Relaxed structures from a DFT study of CHCCHCHC adsorbed on Al-terminated γ-TiAl(110)

They can include metastable forms and reference structures, such as a clean host or a free molecule. Learned potentials proposed many of the starting structures, and made any amorphous part.

A slab (Al48C5H3Ti36), relaxed in rev-vdW-DF2 with the first 48 atoms held:
92
Lattice="12.1905 0 0 -4.0635 11.2331 0 0 0 25" pbc="T T F"
Al 0 1.404 6
Al 4.064 1.404 6
Al 8.127 1.404 6
Al 0 4.212 6
Al 4.064 4.212 6
Al 8.127 4.212 6
Al 0 7.021 6
Al 4.064 7.021 6
Al 8.127 7.021 6
Al 0 9.829 6
Al 4.064 9.829 6
Al 8.127 9.829 6
Ti 2.032 0 7.404
Ti 6.095 0 7.404
Ti 10.159 0 7.404
Ti 2.032 2.808 7.404
Ti 6.095 2.808 7.404
Ti 10.159 2.808 7.404
Ti -2.032 5.617 7.404
Ti 2.032 5.617 7.404
Ti 6.095 5.617 7.404
Ti -2.032 8.425 7.404
Ti 2.032 8.425 7.404
Ti 6.095 8.425 7.404
Al 0 1.404 8.808
Al 4.064 1.404 8.808
Al 8.127 1.404 8.808
Al 0 4.212 8.808
Al 4.064 4.212 8.808
Al 8.127 4.212 8.808
Al 0 7.021 8.808
Al 4.064 7.021 8.808
Al 8.127 7.021 8.808
Al 0 9.829 8.808
Al 4.064 9.829 8.808
Al 8.127 9.829 8.808
Ti 2.032 0 10.212
Ti 6.095 0 10.212
Ti 10.159 0 10.212
Ti 2.032 2.808 10.212
Ti 6.095 2.808 10.212
Ti 10.159 2.808 10.212
Ti -2.032 5.617 10.212
Ti 2.032 5.617 10.212
Ti 6.095 5.617 10.212
Ti -2.032 8.425 10.212
Ti 2.032 8.425 10.212
Ti 6.095 8.425 10.212
Al 0.005 1.413 11.631
Al 4.056 1.389 11.622
Al 8.123 1.404 11.644
Al 4.072 4.213 11.63
Al 8.101 4.179 11.629
Al 0.008 7.006 11.638
Al 4.092 7.022 11.613
Al 8.112 7.025 11.617
Al -0.013 9.809 11.642
Al 4.079 9.849 11.622
Al 8.147 9.838 11.636
Al -0.02 4.258 11.651
Ti 1.975 2.915 12.985
Ti 10.013 5.598 13.005
Ti 2.117 8.417 13.008
Ti 6.105 8.453 12.995
Ti 2.004 11.203 13.048
Ti 10.194 0.012 13.058
Ti 6.028 2.784 13.073
Ti 10.186 2.798 13.08
Ti 2.144 5.649 13.109
Ti 6.08 5.593 13.051
Ti -2.062 8.395 13.083
Ti 2.056 0.028 13.163
Al 8.107 1.396 14.343
Al -0.025 6.957 14.306
Al 0.061 9.733 14.347
Al 4.094 9.854 14.339
Al 4.168 1.335 14.408
Al -0.009 1.383 14.442
Al 8.087 4.167 14.361
Al 8.086 7.007 14.364
Al 4.18 7.076 14.363
Al 8.095 9.796 14.351
Al -0.254 4.168 14.488
Al 4.189 4.202 14.531
C 2.099 1.416 14.684
C 1.871 4.268 14.843
C 1.174 5.523 15.155
C 2.525 2.112 15.875
C 2.504 3.535 15.949
H 1.341 5.923 16.169
H 2.804 1.555 16.784
H 2.544 4.008 16.942

A slab (Al48C5H3Ti36), relaxed in rev-vdW-DF2 with the first 48 atoms held:
92
Lattice="12.1905 0 0 -4.0635 11.2331 0 0 0 25" pbc="T T F"
Al 0 1.404 6
Al 4.064 1.404 6
Al 8.127 1.404 6
Al 0 4.212 6
Al 4.064 4.212 6
Al 8.127 4.212 6
Al 0 7.021 6
Al 4.064 7.021 6
Al 8.127 7.021 6
Al 0 9.829 6
Al 4.064 9.829 6
Al 8.127 9.829 6
Ti 2.032 0 7.404
Ti 6.095 0 7.404
Ti 10.159 0 7.404
Ti 2.032 2.808 7.404
Ti 6.095 2.808 7.404
Ti 10.159 2.808 7.404
Ti -2.032 5.617 7.404
Ti 2.032 5.617 7.404
Ti 6.095 5.617 7.404
Ti -2.032 8.425 7.404
Ti 2.032 8.425 7.404
Ti 6.095 8.425 7.404
Al 0 1.404 8.808
Al 4.064 1.404 8.808
Al 8.127 1.404 8.808
Al 0 4.212 8.808
Al 4.064 4.212 8.808
Al 8.127 4.212 8.808
Al 0 7.021 8.808
Al 4.064 7.021 8.808
Al 8.127 7.021 8.808
Al 0 9.829 8.808
Al 4.064 9.829 8.808
Al 8.127 9.829 8.808
Ti 2.032 0 10.212
Ti 6.095 0 10.212
Ti 10.159 0 10.212
Ti 2.032 2.808 10.212
Ti 6.095 2.808 10.212
Ti 10.159 2.808 10.212
Ti -2.032 5.617 10.212
Ti 2.032 5.617 10.212
Ti 6.095 5.617 10.212
Ti -2.032 8.425 10.212
Ti 2.032 8.425 10.212
Ti 6.095 8.425 10.212
Al -0.028 1.409 11.604
Al 4.093 1.418 11.616
Al -0.021 4.227 11.622
Al 4.071 4.206 11.625
Al -0.017 7.03 11.64
Al 4.064 7.022 11.632
Al -0.002 9.82 11.642
Al 4.067 9.829 11.648
Al 8.126 9.819 11.632
Al 8.133 1.395 11.654
Al 8.134 4.206 11.652
Al 8.141 7.015 11.655
Ti 1.991 2.833 12.902
Ti 2.058 0.113 12.962
Ti 2.037 5.6 13.009
Ti 6.091 2.786 13.088
Ti 10.2 2.797 13.089
Ti -2.019 5.627 13.085
Ti 6.066 5.59 13.059
Ti 2.027 8.402 13.057
Ti 6.111 8.393 13.062
Ti 2.006 11.214 13.089
Ti 6.142 11.212 13.081
Ti -2.051 8.495 13.211
Al 4.175 1.38 14.411
Al 8.146 1.377 14.357
Al 4.077 4.131 14.423
Al -0.017 4.16 14.422
Al 8.135 4.188 14.357
Al 0.041 6.974 14.362
Al 4.049 6.993 14.361
Al 8.088 6.96 14.364
Al 0.022 9.813 14.433
Al 4.073 9.811 14.358
Al 8.064 9.812 14.444
Al -0.124 1.373 14.461
C -2.066 10 14.692
C 2.055 1.712 14.834
C 2.078 3.256 14.954
C -2.357 10.71 15.929
C 1.692 0.896 15.987
H 2.03 3.638 15.987
H -2.467 10.166 16.879
H 1.572 1.375 16.968

A slab (Al48C5H3Ti36), relaxed in rev-vdW-DF2 with the first 48 atoms held:
92
Lattice="12.1905 0 0 -4.0635 11.2331 0 0 0 25" pbc="T T F"
Al 0 1.404 6
Al 4.064 1.404 6
Al 8.127 1.404 6
Al 0 4.212 6
Al 4.064 4.212 6
Al 8.127 4.212 6
Al 0 7.021 6
Al 4.064 7.021 6
Al 8.127 7.021 6
Al 0 9.829 6
Al 4.064 9.829 6
Al 8.127 9.829 6
Ti 2.032 0 7.404
Ti 6.095 0 7.404
Ti 10.159 0 7.404
Ti 2.032 2.808 7.404
Ti 6.095 2.808 7.404
Ti 10.159 2.808 7.404
Ti -2.032 5.617 7.404
Ti 2.032 5.617 7.404
Ti 6.095 5.617 7.404
Ti -2.032 8.425 7.404
Ti 2.032 8.425 7.404
Ti 6.095 8.425 7.404
Al 0 1.404 8.808
Al 4.064 1.404 8.808
Al 8.127 1.404 8.808
Al 0 4.212 8.808
Al 4.064 4.212 8.808
Al 8.127 4.212 8.808
Al 0 7.021 8.808
Al 4.064 7.021 8.808
Al 8.127 7.021 8.808
Al 0 9.829 8.808
Al 4.064 9.829 8.808
Al 8.127 9.829 8.808
Ti 2.032 0 10.212
Ti 6.095 0 10.212
Ti 10.159 0 10.212
Ti 2.032 2.808 10.212
Ti 6.095 2.808 10.212
Ti 10.159 2.808 10.212
Ti -2.032 5.617 10.212
Ti 2.032 5.617 10.212
Ti 6.095 5.617 10.212
Ti -2.032 8.425 10.212
Ti 2.032 8.425 10.212
Ti 6.095 8.425 10.212
Al 4.037 1.399 11.607
Al 8.158 1.391 11.615
Al 0.001 4.211 11.647
Al 4.063 4.22 11.63
Al 8.125 4.225 11.645
Al -0.004 7.015 11.63
Al 4.078 7.018 11.637
Al -0.018 9.827 11.615
Al 4.077 9.827 11.632
Al 0.002 1.412 11.654
Al 8.109 7.023 11.657
Al 8.124 9.832 11.654
Ti 2.003 11.21 12.904
Ti 6.122 2.697 12.963
Ti 2.055 5.643 13.043
Ti 2.014 8.447 12.994
Ti 2.065 0.011 13.094
Ti 10.154 0.017 13.089
Ti 2.075 2.823 13.074
Ti 10.133 2.833 13.092
Ti -2.031 5.639 13.075
Ti -2.002 8.43 13.062
Ti 6.072 8.425 13.091
Ti 6.057 5.552 13.206
Al 0.016 1.43 14.359
Al 8.238 1.432 14.411
Al 0.028 4.228 14.358
Al 3.987 4.231 14.442
Al 8.135 4.231 14.433
Al 0.02 7.04 14.36
Al 4.002 7.092 14.368
Al 8.15 7.063 14.356
Al 8.128 9.843 14.36
Al -0.01 9.887 14.419
Al 4.075 9.912 14.419
Al 3.935 1.436 14.464
C 6.047 4.048 14.687
C 6.116 1.107 14.834
C 2.082 10.799 14.956
C 5.739 3.341 15.922
C 5.729 1.921 15.982
H 2.037 10.416 15.989
H 5.624 3.886 16.872
H 5.604 1.441 16.963
